Relaxed structures from a DFT study of a free-standing (100) film of 6 cation layers cut from monoclinic (P21/c) Hf0.5Zr0.5O2; Hf and Zr in alternate planes, with 2 NH3 taken up on each face per 27 Å² cell

They can include metastable forms, forms that only their symmetry keeps from distorting, and reference structures, such as a clean host or a free molecule. Many lattices were held, and may come from another functional. Learned potentials proposed many of the starting structures, and made any amorphous part.

A film (12 H, 6 Hf, 4 N, 24 O and 6 Zr atoms), relaxed in r2SCAN+rVV10:
52
Lattice="5.2088 0 0 0 5.2685 0 0 0 31.9" pbc="T T F"
H 3.024 0.428 6.977
H 4.82 3.08 7.057
H 2.787 1.873 7.735
N 3.278 0.982 7.784
H 4.997 4.517 7.838
H 4.296 1.104 7.871
N 4.533 3.609 7.869
H 3.509 3.704 7.939
O 0.743 1.125 8.818
O 1.844 3.751 8.818
Zr 2.271 0.246 9.797
Hf 0.323 2.877 9.84
O 3.838 1.567 10.613
O 3.99 4.176 10.623
O 1.351 1.657 11.241
O 1.265 4.274 11.241
Zr 4.962 0.318 12.038
Hf 2.849 2.955 12.033
O 3.4 4.746 13.044
O 4.384 2.12 13.064
O 0.785 0.255 13.827
O 1.787 2.883 13.8
Hf 0.226 2.059 14.83
Zr 2.377 4.695 14.828
O 3.862 0.735 15.683
O 3.958 3.347 15.678
O 1.354 0.848 16.222
O 1.258 3.459 16.218
Hf 2.831 2.134 17.07
Zr 4.981 4.768 17.072
O 4.392 1.311 18.099
O 3.391 3.938 18.074
O 1.78 2.074 18.835
O 0.796 4.716 18.857
Hf 0.245 1.239 19.867
Zr 2.358 3.876 19.862
O 3.957 2.537 20.659
O 3.871 5.189 20.659
O 1.387 0.019 21.277
O 1.234 2.627 21.287
Hf 2.928 1.317 22.061
Zr 4.876 3.949 22.103
O 4.448 0.443 23.082
O 3.349 3.07 23.082
H 0.905 0.492 23.96
N 1.928 0.589 24.031
H 1.693 3.094 24.029
N 0.675 3.216 24.116
H 2.393 4.95 24.064
H 0.185 2.325 24.168
H 2.214 1.12 24.843
H 0.422 3.771 24.923
